Relaxed point defects in MgAl2C2 (P-3m1)

Each is one defect in a periodic cell, named by the atoms that it adds and removes. Nearby atoms may have rearranged, and its site needn't be the most stable one. Unless it was free, the lattice is the bulk crystal's, which may come from another functional.

One interstitial Al atom (Al37C36Mg18, charge +3), loosely relaxed in r2SCAN+rVV10:
91
Lattice="10.1096 0 0 5.0548 8.7552 0 0 0 11.5443" pbc="T T T"
Al 1.675 0.947 0.275
C 3.261 1.879 1.435
C 10.213 1.872 1.446
C 6.732 7.906 1.476
C 6.734 1.938 1.567
C 5.051 4.854 1.564
C 8.418 4.853 1.556
C 11.79 4.867 1.57
C 10.115 7.77 1.571
C 13.466 7.771 1.572
Al 5.021 0.983 2.038
Al 8.456 0.981 2.039
Al 3.364 3.853 2.036
Al 6.738 3.886 2.022
Al 10.115 3.856 2.032
Al 5.073 6.824 2.033
Al 8.407 6.823 2.03
Al 11.795 6.807 2.03
Al 1.695 1.001 2.434
Al 6.738 1.951 3.73
Al 5.065 4.855 3.73
Al 8.411 4.855 3.731
Al 11.793 4.866 3.742
Al 10.113 7.775 3.741
Al 13.474 7.776 3.74
Al 6.739 7.736 3.903
Al 3.416 1.969 3.964
Al 10.064 1.968 3.952
C 5.064 0.97 4.199
C 8.421 0.972 4.2
C 3.376 3.899 4.198
C 6.742 3.889 4.227
C 10.107 3.9 4.199
C 5.057 6.806 4.199
C 8.429 6.805 4.2
C 11.797 6.81 4.205
C 1.689 0.979 4.374
Mg 6.739 0.018 5.735
Mg 3.394 5.82 5.737
Mg 10.085 5.821 5.738
Mg 5.147 2.968 5.821
Mg 8.335 2.965 5.819
Mg 6.738 5.752 5.808
Mg 8.458 8.709 5.843
Mg 15.127 8.713 5.84
Mg 11.79 2.969 5.851
C 3.365 1.939 7.343
C 6.735 1.948 7.325
C 10.106 1.938 7.345
C 11.789 4.844 7.289
C 5.06 4.85 7.328
C 8.412 4.851 7.329
C 6.735 7.772 7.347
C 10.097 7.776 7.287
C 13.483 7.777 7.285
Al 11.795 6.802 7.667
Al 1.685 0.968 7.784
Al 5.058 0.979 7.78
Al 8.421 0.981 7.781
Al 3.384 3.886 7.785
Al 6.741 3.89 7.839
Al 10.094 3.884 7.786
Al 5.063 6.792 7.786
Al 8.416 6.792 7.787
Al 11.792 4.917 9.403
Al 10.162 7.744 9.4
Al 13.424 7.745 9.397
Al 6.739 1.925 9.513
Al 3.395 1.952 9.529
Al 10.083 1.952 9.53
Al 5.041 4.864 9.517
Al 8.436 4.863 9.516
Al 6.739 7.748 9.528
C 1.691 0.97 9.929
C 11.797 6.806 9.946
C 5.07 0.941 9.969
C 8.417 0.941 9.969
C 3.354 3.91 9.971
C 6.742 3.889 9.985
C 10.132 3.909 9.972
C 5.029 6.813 9.972
C 8.456 6.812 9.972
Mg 6.736 0.006 11.534
Mg 5.089 2.936 11.531
Mg 8.386 2.938 11.531
Mg 11.799 3.43 11.468
Mg 3.369 5.823 11.529
Mg 6.741 5.779 11.529
Mg 10.108 5.825 11.53
Mg 8.89 8.492 11.462
Mg 14.692 8.482 11.467

C in place of one Mg atom (Al36C37Mg17, charge +2), loosely relaxed in r2SCAN+rVV10:
90
Lattice="10.1096 0 0 5.0548 8.7552 0 0 0 11.5443" pbc="T T T"
Mg 11.866 3.057 -0.001
Mg 8.582 8.744 0.002
C 1.02 0.581 0.397
C 10.326 1.656 1.229
C 6.603 8.109 1.234
C 6.848 1.938 1.549
C 11.796 4.812 1.535
C 8.429 4.861 1.513
C 10.069 7.801 1.534
C 3.511 2.023 1.613
C 5.107 4.952 1.551
C 13.37 7.714 1.591
Al 8.541 0.871 1.912
Al 5.026 6.952 1.912
Al 5.147 0.989 2.034
Al 10.123 3.829 1.951
Al 6.752 3.893 2.005
Al 3.434 3.957 2.034
Al 8.38 6.847 1.95
Al 11.723 6.764 1.996
Al 1.904 1.099 2.212
Al 6.84 1.938 3.715
Al 11.787 4.845 3.704
Al 5.102 4.947 3.716
Al 8.436 4.866 3.691
Al 13.402 7.733 3.692
Al 10.091 7.777 3.704
Al 3.536 2.038 3.804
Al 10.142 1.869 3.912
Al 6.69 7.846 3.908
C 10.115 3.82 4.095
C 8.365 6.846 4.093
C 8.479 0.928 4.188
C 1.804 1.042 4.229
C 5.143 0.967 4.223
C 6.766 3.903 4.194
C 3.414 3.966 4.226
C 11.729 6.769 4.208
C 5.046 6.874 4.188
Mg 11.84 3.016 5.749
Mg 8.537 8.738 5.747
Mg 8.382 2.945 5.804
Mg 5.195 2.997 5.755
Mg 6.746 5.782 5.803
Mg 13.449 5.793 5.774
Mg 10.159 5.86 5.838
Mg 14.898 8.596 5.803
Mg 11.744 8.743 5.772
C 6.668 1.937 7.306
C 5.015 4.798 7.307
C 8.405 4.845 7.308
C 11.766 4.84 7.32
C 10.079 7.76 7.32
C 13.455 7.762 7.288
C 3.26 1.875 7.416
C 10.054 1.903 7.367
C 6.683 7.744 7.368
Al 1.588 0.91 7.489
Al 8.35 0.949 7.833
Al 4.999 0.955 7.801
Al 3.329 3.844 7.801
Al 10.094 3.848 7.826
Al 6.721 3.877 7.81
Al 5.002 6.75 7.834
Al 8.386 6.809 7.827
Al 11.815 6.817 7.817
Al 3.27 1.883 9.542
Al 6.654 1.928 9.486
Al 5.002 4.791 9.488
Al 8.403 4.845 9.503
Al 11.763 4.861 9.505
Al 10.096 7.749 9.507
Al 10.055 1.872 9.628
Al 6.655 7.762 9.629
Al 13.529 7.806 9.626
C 8.317 0.993 9.931
C 5.023 6.699 9.932
C 4.976 0.947 9.984
C 3.311 3.832 9.982
C 6.706 3.867 9.966
C 10.087 3.873 9.972
C 8.401 6.793 9.973
C 11.794 6.805 9.973
C 1.522 0.869 10.564
Mg 8.306 2.885 11.441
Mg 6.657 5.739 11.438
Mg 5.019 2.892 11.528
Mg 10.057 5.803 11.504
Mg 13.48 5.877 11.526
Mg 11.835 8.73 11.527

C in place of one Mg atom (Al36C37Mg17, charge -2, atomic moments summing to 1 μB), loosely relaxed in r2SCAN+rVV10:
90
Lattice="10.1096 0 0 5.0548 8.7552 0 0 0 11.5443" pbc="T T T"
C 13.247 7.623 0.584
C 6.748 1.942 1.545
C 5.056 4.868 1.545
C 3.359 1.931 1.55
C 10.134 2.042 1.612
C 8.45 4.872 1.565
C 11.831 4.882 1.564
C 6.836 7.746 1.61
C 10.149 7.795 1.559
Al 1.619 0.93 1.92
C 13.622 7.876 1.907
Al 5.051 0.982 2.047
Al 8.499 1.081 2.045
Al 3.378 3.872 2.049
Al 6.772 3.909 2.018
Al 10.137 3.944 2.039
Al 5.176 6.824 2.034
Al 8.486 6.8 2.036
Al 11.845 6.835 1.991
Al 3.343 1.924 3.73
Al 5.074 4.875 3.747
Al 6.76 1.954 3.752
Al 10.162 1.993 3.754
Al 8.447 4.872 3.799
Al 11.823 4.899 3.763
Al 6.805 7.794 3.75
Al 10.159 7.781 3.763
Al 13.541 7.819 3.858
C 1.697 0.975 4.243
C 5.069 0.988 4.186
C 8.462 1.045 4.229
C 3.394 3.89 4.187
C 6.757 3.901 4.187
C 10.152 3.936 4.247
C 5.132 6.804 4.226
C 8.485 6.82 4.244
C 11.837 6.831 4.217
Mg 5.051 2.917 5.745
Mg 0.052 0.024 5.806
Mg 6.784 -0.001 5.787
Mg 8.459 2.84 5.803
Mg 1.7 2.928 5.779
Mg 10.138 5.845 5.838
Mg 3.399 5.871 5.785
Mg 6.695 5.895 5.798
Mg 8.441 8.751 5.778
C 13.487 7.78 7.075
C 6.749 1.938 7.291
C 10.115 1.913 7.329
C 3.393 1.954 7.288
C 11.802 4.848 7.315
C 5.063 4.862 7.287
C 8.441 4.867 7.345
C 6.723 7.792 7.326
C 10.11 7.786 7.315
Al 6.76 3.895 7.741
Al 8.441 0.864 7.838
Al 1.712 0.982 7.805
Al 5.069 0.976 7.755
Al 10.117 3.847 7.81
Al 3.386 3.897 7.756
Al 8.398 6.831 7.81
Al 4.978 6.867 7.834
Al 11.895 6.86 7.827
Al 6.751 1.969 9.445
Al 5.087 4.852 9.444
Al 3.398 1.956 9.483
Al 8.434 4.863 9.507
Al 11.791 4.864 9.461
Al 10.112 7.772 9.461
Al 10.118 1.86 9.577
Al 6.68 7.825 9.576
C 1.758 1.012 9.928
C 5.072 0.988 9.949
C 8.383 1.022 9.9
C 3.395 3.891 9.946
C 5.087 6.74 9.893
C 11.779 6.796 9.868
C 6.752 3.893 9.96
C 10.125 3.871 9.977
C 8.42 6.825 9.977
Al 13.564 7.819 10.159
Mg 6.521 0.156 11.487
Mg 1.66 2.876 11.526
Mg 5.087 2.929 11.516
Mg 8.468 2.901 11.503
Mg 3.396 5.547 11.486
Mg 6.744 5.88 11.505
Mg 10.166 5.865 11.491
Mg 8.385 8.75 11.522

C in place of one Mg atom (Al36C37Mg17, charge -4), loosely relaxed in r2SCAN+rVV10:
90
Lattice="10.1096 0 0 5.0548 8.7552 0 0 0 11.5443" pbc="T T T"
Mg 5.127 2.878 0.003
Mg 10.139 5.819 0.006
Mg 6.721 5.878 0.013
Mg 8.386 8.742 0.007
Mg 1.796 2.937 0.08
Mg 8.313 3.138 0.078
Mg 3.418 5.761 0.076
Mg 11.534 8.727 0.074
Al 8.62 0.852 1.266
C 3.384 1.926 1.575
C 6.749 1.936 1.642
C 8.446 4.848 1.592
C 11.824 4.843 1.577
C 5.076 4.856 1.577
C 6.823 7.726 1.619
C 10.123 7.762 1.578
C 10.184 1.991 1.658
C 13.474 7.681 1.668
Al 1.663 0.921 1.977
Al 5.087 6.856 1.99
Al 5.072 0.978 2.09
Al 3.408 3.874 2.07
Al 6.743 3.872 2.095
Al 10.146 3.879 2.075
Al 8.469 6.782 2.053
Al 11.819 6.785 2.079
Al 3.365 1.903 3.747
Al 6.882 1.856 3.682
Al 10.053 1.873 3.692
Al 6.787 7.756 3.743
Al 13.505 7.866 3.694
Al 5.089 4.889 3.751
Al 8.451 4.857 3.805
Al 11.807 4.855 3.784
Al 10.126 7.761 3.811
C 1.709 0.938 4.206
C 5.084 0.958 4.203
C 3.403 3.878 4.201
C 6.771 3.879 4.212
C 10.133 3.887 4.216
C 5.101 6.816 4.207
C 11.811 6.799 4.216
C 8.462 6.792 4.272
C 8.46 0.956 4.399
Mg 11.73 2.833 5.713
Mg 5.152 2.861 5.704
Mg 8.484 2.864 5.741
Mg 13.521 5.926 5.72
Mg 5.078 8.738 5.72
Mg 11.873 8.731 5.744
Mg 3.328 0.014 5.832
Mg 6.708 5.855 5.828
Mg 10.146 5.803 5.904
C 10.167 1.95 7.042
C 13.494 7.721 7.052
C 6.732 1.934 7.207
C 3.381 1.921 7.336
C 5.075 4.851 7.33
C 8.448 4.844 7.388
C 11.79 4.857 7.403
C 6.718 7.786 7.388
C 10.129 7.757 7.388
Al 8.505 0.927 7.601
Al 3.383 3.88 7.727
Al 1.611 1.025 7.836
Al 5.109 0.981 7.78
Al 10.135 3.746 7.845
Al 6.76 3.829 7.786
Al 4.973 6.845 7.837
Al 11.921 6.854 7.842
Al 8.404 6.819 7.852
C 8.599 0.919 9.418
Al 3.412 1.945 9.489
Al 5.073 4.827 9.49
Al 8.44 4.848 9.5
Al 11.824 4.85 9.515
Al 10.121 7.772 9.497
Al 6.878 1.859 9.565
Al 6.671 7.819 9.595
Al 13.57 7.871 9.945
C 1.771 1.002 9.991
C 5.097 0.966 9.966
Al 10.118 1.834 9.959
C 3.401 3.877 10.009
C 6.771 3.861 9.964
C 10.126 3.861 10.034
C 5.063 6.731 9.989
C 8.427 6.809 10.007
C 11.831 6.828 10.021
C 8.215 1.057 10.907

C in place of one Mg atom (Al36C37Mg17, charge +1, atomic moments summing to 0.5 μB), loosely relaxed in r2SCAN+rVV10:
90
Lattice="10.1096 0 0 5.0548 8.7552 0 0 0 11.5443" pbc="T T T"
Mg 3.503 0.015 0.014
Mg 1.768 3.022 0.016
C 1.021 0.582 0.411
C 10.288 1.704 1.289
C 6.629 8.055 1.292
C 6.831 1.941 1.546
C 11.801 4.82 1.54
C 5.1 4.938 1.545
C 8.437 4.866 1.516
C 10.079 7.801 1.537
C 3.506 2.02 1.609
C 13.372 7.713 1.584
Al 8.531 0.877 1.883
Al 5.029 6.944 1.882
Al 8.372 6.87 1.95
Al 5.142 0.989 2.035
Al 10.139 3.811 1.952
Al 6.755 3.897 1.999
Al 3.432 3.953 2.034
Al 11.73 6.767 2.001
Al 1.893 1.093 2.179
Al 6.839 1.936 3.707
Al 11.784 4.843 3.71
Al 5.101 4.949 3.707
Al 8.443 4.871 3.683
Al 13.411 7.739 3.687
Al 10.091 7.775 3.709
Al 3.521 2.03 3.8
Al 10.146 1.866 3.855
Al 6.691 7.85 3.853
C 10.113 3.821 4.105
C 8.367 6.845 4.106
C 8.479 0.932 4.189
C 1.801 1.04 4.221
C 5.139 0.969 4.222
C 6.768 3.904 4.185
C 3.414 3.962 4.223
C 11.734 6.771 4.213
C 5.048 6.873 4.189
Mg 5.193 2.995 5.745
Mg 8.405 2.937 5.783
Mg 11.821 2.983 5.752
Mg 3.342 5.79 5.772
Mg 6.751 5.806 5.782
Mg 10.146 5.852 5.837
Mg 14.922 8.611 5.793
Mg 8.499 8.737 5.752
Mg 11.744 8.748 5.77
C 6.664 1.935 7.303
C 10.051 1.905 7.339
C 5.015 4.795 7.304
C 8.406 4.846 7.313
C 11.762 4.837 7.327
C 6.681 7.741 7.34
C 10.075 7.758 7.327
C 13.456 7.763 7.296
C 3.252 1.872 7.436
Al 1.58 0.906 7.534
Al 4.991 0.956 7.809
Al 8.353 0.955 7.827
Al 3.328 3.839 7.809
Al 10.091 3.839 7.83
Al 6.722 3.876 7.801
Al 5.009 6.749 7.827
Al 8.376 6.811 7.831
Al 11.81 6.813 7.821
Al 6.661 1.929 9.486
Al 5.005 4.797 9.487
Al 8.402 4.843 9.507
Al 11.763 4.855 9.514
Al 10.089 7.751 9.514
Al 10.072 1.846 9.645
Al 3.261 1.877 9.58
Al 6.642 7.79 9.644
Al 13.529 7.805 9.618
C 8.323 0.992 9.926
C 5.027 6.705 9.926
C 4.993 0.95 9.984
C 3.322 3.844 9.984
C 6.707 3.869 9.964
C 10.087 3.862 9.975
C 8.392 6.797 9.976
C 11.79 6.804 9.976
C 1.578 0.903 10.545
Mg 8.326 2.881 11.447
Mg 6.664 5.759 11.446
Mg 5.029 2.897 11.534
Mg 10.057 5.802 11.524
Mg 13.473 5.867 11.522
Mg 11.82 8.725 11.522

C in place of one Mg atom (Al36C37Mg17, charge -1, atomic moments summing to 0.5 μB), loosely relaxed in r2SCAN+rVV10:
90
Lattice="10.1096 0 0 5.0548 8.7552 0 0 0 11.5443" pbc="T T T"
C 13.534 7.565 0.548
C 6.725 1.961 1.534
C 5.042 4.848 1.545
C 10.149 7.792 1.548
C 3.345 1.915 1.553
C 10.122 2.038 1.62
C 8.448 4.875 1.561
C 11.831 4.871 1.555
C 6.798 7.738 1.604
C 13.472 7.928 1.84
Al 1.607 0.924 1.914
Al 5.046 0.981 2.042
Al 6.766 3.918 2.016
Al 10.132 3.942 2.038
Al 5.134 6.798 1.988
Al 8.468 6.805 2.031
Al 8.46 1.156 2.071
Al 3.371 3.852 2.051
Al 11.756 6.769 2.07
Al 3.33 1.909 3.732
Al 5.057 4.871 3.736
Al 6.774 7.79 3.729
Al 6.729 1.973 3.775
Al 10.162 1.99 3.758
Al 8.445 4.877 3.793
Al 11.821 4.864 3.794
Al 10.123 7.795 3.786
Al 13.515 7.832 3.863
C 1.684 0.965 4.249
C 5.057 0.989 4.194
C 8.443 1.051 4.207
C 3.388 3.875 4.194
C 6.747 3.919 4.186
C 5.086 6.817 4.168
C 8.46 6.824 4.243
C 11.821 6.828 4.183
C 10.143 3.933 4.259
Mg 0.059 0.034 5.81
Mg 6.77 0.018 5.808
Mg 1.7 2.904 5.797
Mg 5.028 2.928 5.755
Mg 8.469 2.852 5.8
Mg 3.408 5.869 5.791
Mg 6.726 5.881 5.789
Mg 8.399 8.754 5.78
Mg 10.132 5.837 5.86
C 13.502 7.782 7.079
C 6.756 1.937 7.29
C 10.12 1.919 7.331
C 3.393 1.956 7.292
C 5.067 4.864 7.272
C 8.447 4.867 7.342
C 11.807 4.871 7.343
C 6.744 7.797 7.309
C 10.134 7.781 7.34
Al 6.765 3.894 7.733
Al 8.448 0.874 7.833
Al 1.714 0.985 7.812
Al 5.071 0.979 7.758
Al 3.388 3.901 7.766
Al 10.125 3.851 7.82
Al 8.414 6.833 7.814
Al 5.009 6.864 7.817
Al 11.914 6.872 7.841
Al 6.754 1.97 9.443
Al 5.104 4.847 9.436
Al 3.407 1.959 9.485
Al 8.439 4.867 9.499
Al 11.799 4.864 9.48
Al 10.127 7.786 9.487
Al 10.125 1.863 9.582
Al 6.702 7.827 9.575
C 1.765 1.013 9.93
C 8.388 1.02 9.908
C 3.407 3.894 9.941
C 5.12 6.735 9.869
C 11.809 6.812 9.945
C 5.081 0.994 9.962
C 6.765 3.893 9.957
C 10.13 3.876 9.982
C 8.437 6.828 9.979
Al 13.612 7.816 10.099
Mg 3.34 0.01 11.519
Mg 6.591 0.162 11.491
Mg 1.659 2.867 11.523
Mg 5.101 2.918 11.516
Mg 8.465 2.919 11.488
Mg 3.412 5.497 11.476
Mg 6.756 5.876 11.487
Mg 10.139 5.855 11.494

C in place of one Mg atom (Al36C37Mg17, charge -3, atomic moments summing to 0.5 μB), loosely relaxed in r2SCAN+rVV10:
90
Lattice="10.1096 0 0 5.0548 8.7552 0 0 0 11.5443" pbc="T T T"
Mg 1.707 2.875 0.042
Mg 5.128 2.884 0.035
Mg 8.495 3.047 0.013
Mg 10.146 5.789 0.016
Mg 6.739 5.861 0.027
Mg 8.37 8.753 0.008
Mg 3.419 5.8 0.064
Mg 11.497 8.587 0.065
Al 8.52 0.87 1.35
C 3.359 1.908 1.568
C 10.136 1.988 1.64
C 5.077 4.85 1.57
C 8.453 4.837 1.586
C 11.808 4.834 1.582
C 6.817 7.718 1.622
C 10.123 7.744 1.601
C 6.715 1.927 1.665
C 13.461 7.683 1.693
Al 1.628 0.912 1.969
Al 3.391 3.866 2.046
Al 5.08 6.854 1.985
Al 5.055 0.968 2.087
Al 6.762 3.858 2.068
Al 10.14 3.877 2.092
Al 8.464 6.771 2.061
Al 11.821 6.761 2.1
Al 3.343 1.902 3.738
Al 6.853 1.864 3.703
Al 10.032 1.869 3.698
Al 5.08 4.877 3.739
Al 6.775 7.75 3.747
Al 13.506 7.854 3.713
Al 8.445 4.843 3.814
Al 11.813 4.837 3.802
Al 10.135 7.763 3.785
C 1.68 0.941 4.219
C 5.067 0.951 4.222
C 3.401 3.866 4.193
C 6.763 3.875 4.23
C 10.13 3.869 4.249
C 5.091 6.805 4.227
C 11.809 6.79 4.244
C 8.467 6.789 4.265
C 8.449 0.956 4.442
Mg 1.636 2.834 5.738
Mg 5.102 2.877 5.705
Mg 13.508 5.92 5.742
Mg 5.084 8.709 5.741
Mg 8.46 2.851 5.768
Mg 6.707 5.838 5.815
Mg 10.147 5.878 5.828
Mg 8.458 8.741 5.764
Mg 11.892 8.74 5.768
C 13.5 7.743 7.161
C 3.433 1.936 7.287
C 6.777 1.919 7.312
C 10.205 1.972 7.282
C 5.089 4.847 7.333
C 6.72 7.774 7.342
C 8.436 4.863 7.367
C 11.825 4.887 7.359
C 10.118 7.757 7.372
Al 8.51 0.911 7.712
Al 3.4 3.888 7.735
Al 1.758 0.958 7.78
Al 5.111 0.966 7.777
Al 6.765 3.849 7.793
Al 10.144 3.911 7.771
Al 5.004 6.826 7.845
Al 8.386 6.824 7.83
Al 11.89 6.854 7.841
Al 6.806 1.896 9.54
Al 3.439 1.96 9.496
Al 10.286 2.004 9.456
Al 5.08 4.837 9.51
Al 8.438 4.865 9.509
Al 11.842 4.87 9.517
Al 10.092 7.761 9.489
C 8.641 1.082 9.613
Al 6.656 7.833 9.616
C 1.802 1.016 9.926
Al 13.526 7.888 9.854
C 5.094 0.956 9.967
C 3.408 3.887 9.99
C 6.78 3.861 9.994
C 10.151 3.928 10.008
C 5.041 6.757 9.968
C 8.402 6.818 9.998
C 11.809 6.828 9.995
C 8.139 0.872 10.962

C in place of one Al atom (Al35C37Mg18, charge +1), loosely relaxed in r2SCAN+rVV10:
90
Lattice="10.1096 0 0 5.0548 8.7552 0 0 0 11.5443" pbc="T T T"
Mg 3.344 0.018 0.052
Mg 6.769 0.018 0.056
Mg 10.111 5.808 0.053
C 10.107 1.945 1.145
C 5.052 4.861 1.538
C 3.336 1.93 1.602
C 6.771 1.928 1.604
C 8.45 4.847 1.6
C 11.764 4.843 1.602
C 6.736 7.812 1.598
C 10.108 7.781 1.576
C 13.482 7.815 1.602
Al 1.539 1.064 1.971
Al 8.575 1.061 1.977
Al 10.113 3.72 1.973
Al 3.372 3.894 2.004
Al 6.742 3.893 2.009
Al 5.057 6.811 2.007
Al 8.421 6.81 2.047
Al 5.057 0.984 2.053
Al 11.804 6.808 2.053
Al 3.297 1.985 3.728
Al 6.811 1.98 3.731
Al 8.43 4.792 3.728
Al 11.792 4.785 3.729
Al 5.056 4.866 3.747
Al 6.68 7.825 3.727
Al 10.112 7.786 3.738
Al 13.544 7.827 3.729
C 1.344 1.189 4.111
C 8.774 1.178 4.128
C 10.113 1.949 4.126
C 10.123 3.493 4.119
C 5.06 0.979 4.22
C 3.385 3.902 4.227
C 6.736 3.903 4.22
C 5.062 6.805 4.223
C 8.432 6.817 4.228
C 11.8 6.818 4.221
Mg 5.054 2.903 5.745
Mg 6.756 5.849 5.747
Mg 13.465 5.846 5.746
Mg 0.001 0.003 5.812
Mg 8.429 2.918 5.812
Mg 11.792 2.921 5.817
Mg 10.106 5.942 5.877
Mg 8.514 8.699 5.877
Mg 11.709 8.704 5.879
C 3.366 1.938 7.302
C 6.739 1.94 7.303
C 10.107 1.944 7.322
C 5.052 4.862 7.341
C 8.426 4.862 7.303
C 11.787 4.863 7.303
C 6.741 7.782 7.304
C 13.473 7.782 7.303
C 10.108 7.781 7.355
Al 1.687 0.973 7.802
Al 5.056 0.994 7.826
Al 8.426 0.974 7.802
Al 3.375 3.895 7.781
Al 6.738 3.895 7.779
Al 10.11 3.894 7.803
Al 5.057 6.808 7.781
Al 8.411 6.802 7.829
Al 11.812 6.801 7.826
Al 3.365 1.943 9.518
Al 6.745 1.944 9.518
Al 10.11 1.945 9.524
Al 5.055 4.865 9.508
Al 8.43 4.862 9.519
Al 11.789 4.862 9.519
Al 6.74 7.789 9.52
Al 13.479 7.79 9.517
Al 10.111 7.785 9.558
C 1.7 0.971 9.938
C 8.419 0.972 9.939
C 10.113 3.907 9.937
C 5.058 0.99 9.984
C 3.368 3.893 9.981
C 6.75 3.893 9.985
C 5.059 6.821 9.981
C 8.421 6.809 9.982
C 11.809 6.808 9.985
Mg 10.109 0.024 11.481
Mg 5.056 2.924 11.521
Mg 8.444 2.907 11.482
Mg 11.773 2.907 11.48
Mg 3.375 5.839 11.521
Mg 6.74 5.838 11.524

Mg in place of one C atom (Al36C35Mg19, charge +2, atomic moments summing to 0.7 μB), loosely relaxed in r2SCAN+rVV10:
90
Lattice="10.1096 0 0 5.0548 8.7552 0 0 0 11.5443" pbc="T T T"
Mg 6.758 0.016 0.009
Mg 5.041 2.918 0.023
Mg 2.054 3.131 0.003
Mg 7.987 3.243 0.039
Mg 6.758 5.848 0.029
Mg 13.466 5.823 0.024
Mg 5.108 8.202 0.054
Mg 10.014 1.882 0.239
C 3.374 1.958 1.58
C 6.729 1.972 1.59
C 5.035 4.843 1.598
C 8.36 4.881 1.589
C 11.813 4.861 1.577
C 6.722 7.706 1.596
C 13.5 7.746 1.602
C 10.108 7.779 1.567
Al 1.683 0.921 1.997
Al 5.053 0.963 2.045
Al 10.074 3.915 1.998
Al 8.429 6.81 2.039
Al 11.788 6.81 2.045
Al 8.372 0.935 2.133
Al 3.393 3.905 2.119
Al 6.684 3.92 2.147
Al 5.052 6.733 2.15
Al 3.347 1.929 3.753
Al 6.708 1.947 3.812
Al 10.062 1.92 3.838
Al 8.416 4.874 3.77
Al 11.774 4.855 3.757
Al 13.466 7.746 3.81
Al 6.744 7.763 3.767
Al 10.106 7.78 3.753
Al 5.034 4.845 3.874
C 1.655 0.965 4.167
C 5.036 0.97 4.228
C 10.094 3.871 4.173
C 8.437 6.815 4.236
C 11.779 6.798 4.232
C 8.384 0.945 4.271
C 3.347 3.877 4.252
C 6.737 3.893 4.267
C 5.056 6.799 4.269
Mg 1.708 2.934 5.774
Mg 5.022 2.889 5.821
Mg 8.39 2.956 5.793
Mg 6.76 5.849 5.812
Mg 13.449 5.819 5.822
Mg 10.118 5.898 5.779
Mg 5.071 8.706 5.791
Mg 8.476 8.734 5.776
Mg 11.77 8.735 5.787
C 3.391 1.946 7.322
C 10.126 1.958 7.294
C 5.051 4.863 7.345
C 8.42 4.875 7.322
C 11.809 4.88 7.326
C 6.748 7.777 7.318
C 10.125 7.789 7.327
C 6.758 1.951 7.359
C 13.493 7.793 7.358
Al 8.441 0.982 7.736
Al 1.72 0.967 7.752
Al 5.08 0.974 7.811
Al 3.378 3.895 7.806
Al 6.737 3.904 7.804
Al 10.12 3.93 7.752
Al 5.066 6.806 7.804
Al 8.446 6.825 7.796
Al 11.809 6.83 7.814
Al 10.144 1.968 9.377
Al 3.388 1.936 9.498
Al 6.77 1.946 9.519
Al 5.057 4.867 9.517
Al 8.445 4.886 9.487
Al 11.793 4.884 9.499
Al 6.766 7.795 9.491
Al 10.129 7.792 9.527
Al 13.495 7.812 9.522
C 1.696 0.989 9.959
C 5.082 0.986 9.986
C 3.387 3.903 9.978
C 6.74 3.921 9.968
C 10.122 3.899 9.962
C 5.078 6.8 9.97
C 8.447 6.827 9.98
C 11.82 6.829 9.99
C 8.493 1.017 10.08
Mg 3.396 0.003 11.525
Mg 10.122 5.851 11.526

Mg in place of one C atom (Al36C35Mg19, charge +4), loosely relaxed in r2SCAN+rVV10:
90
Lattice="10.1096 0 0 5.0548 8.7552 0 0 0 11.5443" pbc="T T T"
Mg 2.148 3.189 0.001
Mg 7.962 3.188 0.001
Mg 5.053 8.212 0.007
Mg 10.113 1.94 0.109
C 3.374 1.987 1.561
C 6.73 1.988 1.558
C 11.833 4.847 1.562
C 5.054 4.862 1.594
C 8.386 4.853 1.578
C 6.712 7.752 1.58
C 10.104 7.777 1.551
C 13.511 7.751 1.568
Al 5.058 0.96 2.03
Al 8.427 6.81 2.026
Al 11.786 6.817 2.029
Al 1.794 0.907 2.077
Al 8.323 0.914 2.075
Al 3.424 3.924 2.133
Al 6.692 3.927 2.134
Al 10.109 4.021 2.076
Al 5.061 6.749 2.137
Al 10.106 7.78 3.733
Al 3.392 1.959 3.792
Al 6.717 1.959 3.795
Al 8.402 4.879 3.791
Al 11.818 4.877 3.794
Al 6.742 7.755 3.789
Al 13.479 7.755 3.793
Al 10.112 1.948 3.914
Al 5.056 4.864 3.871
C 1.687 0.976 4.151
C 5.058 0.967 4.212
C 8.43 0.978 4.156
C 10.113 3.893 4.153
C 8.435 6.817 4.221
C 11.79 6.818 4.216
C 3.375 3.895 4.265
C 6.743 3.894 4.267
C 5.059 6.812 4.267
Mg 5.054 2.916 5.837
Mg 1.763 2.963 5.805
Mg 8.345 2.961 5.803
Mg 6.743 5.84 5.833
Mg 13.478 5.838 5.836
Mg 10.105 5.917 5.783
Mg 5.054 8.664 5.803
Mg 8.489 8.712 5.782
Mg 11.726 8.714 5.782
C 3.363 1.941 7.331
C 6.736 1.943 7.333
C 10.105 1.943 7.266
C 5.05 4.86 7.333
C 8.421 4.862 7.333
C 11.788 4.86 7.333
C 6.736 7.778 7.331
C 10.106 7.78 7.315
C 13.476 7.777 7.33
Al 1.7 0.962 7.714
Al 8.407 0.962 7.714
Al 10.108 3.911 7.711
Al 5.054 0.968 7.805
Al 3.377 3.896 7.815
Al 6.732 3.897 7.813
Al 5.055 6.8 7.813
Al 8.43 6.814 7.805
Al 11.789 6.813 7.805
Al 10.105 1.945 9.324
Al 3.359 1.928 9.501
Al 6.746 1.929 9.497
Al 5.052 4.862 9.503
Al 8.442 4.865 9.501
Al 11.772 4.864 9.5
Al 6.747 7.798 9.502
Al 10.108 7.783 9.507
Al 13.469 7.798 9.498
C 5.056 0.974 9.974
C 3.385 3.903 9.955
C 6.727 3.905 9.956
C 5.058 6.792 9.957
C 8.429 6.815 9.98
C 11.795 6.815 9.974
C 1.641 1.003 10.06
C 8.469 1 10.053
C 10.112 3.84 10.068
Mg 5.056 2.916 11.539
Mg 6.74 5.836 11.537
Mg 13.477 5.838 11.538
Mg 10.107 5.871 11.504
Mg 8.451 8.738 11.505
Mg 11.772 8.745 11.499
